Relaxed crystal structures

TiNb2C3 (P-3m1), relaxed in r2SCAN:
{"group": "P-3m1", "cell": {"a": 3.138, "c": 7.667}, "sites": [["Ti", "1a", 0, 0, 0], ["Nb", "2d", "1/3", "2/3", 0.6695], ["C", "2d", "1/3", "2/3", 0.1615], ["C", "1b", 0, 0, 0.5]]}

ZrNb2C3 (P-3m1), relaxed in r2SCAN:
{"group": "P-3m1", "cell": {"a": 3.223, "c": 7.87}, "sites": [["Zr", "1a", 0, 0, 0], ["Nb", "2d", "1/3", "2/3", 0.6595], ["C", "2d", "1/3", "2/3", 0.1758], ["C", "1b", 0, 0, 0.5]]}

TiNb2C3 (C2/m), relaxed in PBEsol:
{"group": "C2/m", "cell": {"a": 5.391, "b": 9.339, "c": 5.389, "beta": 109.45}, "sites": [["Ti", "4g", 0, 0.3332, 0], ["Nb", "2a", 0, 0, 0], ["Nb", "2d", 0, 0.5, 0.5], ["Nb", "4h", 0, 0.168, 0.5], ["C", "4i", 0.2555, 0, 0.7539], ["C", "8j", 0.2494, 0.3314, 0.7548]]}

TaNb4C5 (I4/m), relaxed in r2SCAN:
{"group": "I4/m", "cell": {"a": 7.077, "c": 4.482}, "sites": [["Ta", "2a", 0, 0, 0], ["Nb", "8h", 0.1999, 0.4009, 0], ["C", "2b", 0, 0, 0.5], ["C", "8h", 0.2978, 0.099, 0]]}
